Relaxed structures from a DFT study of gaseous PdCp(allyl); name: (allyl)(cyclopentadienyl)palladium

They can include metastable forms and fragments. An ion may have rearranged or come apart. Learned potentials proposed many of the starting structures.

The neutral form of PdCp(allyl) (8 C, 10 H and 1 Pd atoms, singlet), relaxed in ωB97X-D3(BJ):
19
pbc="F F F"
Pd 0.16 0.185 0.134
C -1.922 -0.125 -0.734
C -1.612 -1.443 -0.222
C -0.488 -1.916 -0.905
C -0.085 -0.899 -1.853
C -1.042 0.155 -1.819
H -2.773 0.485 -0.431
H -2.145 -1.95 0.583
H 0.025 -2.862 -0.736
H 0.734 -0.992 -2.567
H -1.061 1.036 -2.459
C 2.158 0.699 0.587
C 1.354 0.684 1.757
C 0.213 1.529 1.763
H 2.338 1.644 0.062
H 2.936 -0.061 0.468
H 1.464 -0.112 2.501
H 0.271 2.526 1.312
H -0.527 1.416 2.561

The cation of PdCp(allyl) (8 C, 10 H and 1 Pd atoms, charge +1, doublet), relaxed in ωB97X-D3(BJ):
19
pbc="F F F"
Pd 0.134 0.234 0.046
C -1.964 -0.124 -0.753
C -1.53 -1.332 -0.151
C -0.365 -1.801 -0.872
C -0.096 -0.881 -1.914
C -1.112 0.137 -1.876
H -2.833 0.465 -0.459
H -1.986 -1.824 0.709
H 0.2 -2.706 -0.649
H 0.698 -0.963 -2.656
H -1.195 0.983 -2.559
C 2.153 0.608 0.645
C 1.338 0.641 1.798
C 0.216 1.499 1.77
H 2.325 1.529 0.073
H 2.901 -0.18 0.523
H 1.395 -0.166 2.536
H 0.283 2.467 1.256
H -0.562 1.413 2.533

The anion of PdCp(allyl) (8 C, 10 H and 1 Pd atoms, charge -1, doublet), relaxed in ωB97X-D3(BJ):
19
pbc="F F F"
Pd 0.353 0.344 0.072
C -2.176 -0.647 -0.592
C -1.681 -1.968 -0.523
C -0.543 -2.063 -1.357
C -0.324 -0.793 -1.965
C -1.348 0.095 -1.492
H -3.04 -0.25 -0.053
H -2.072 -2.764 0.118
H 0.087 -2.946 -1.49
H 0.413 -0.569 -2.74
H -1.554 1.098 -1.873
C 2.386 0.567 0.965
C 1.349 1.02 1.827
C 0.568 2.177 1.621
H 2.917 1.28 0.322
H 2.941 -0.338 1.232
H 1.073 0.371 2.671
H 0.912 2.979 0.959
H -0.26 2.407 2.297
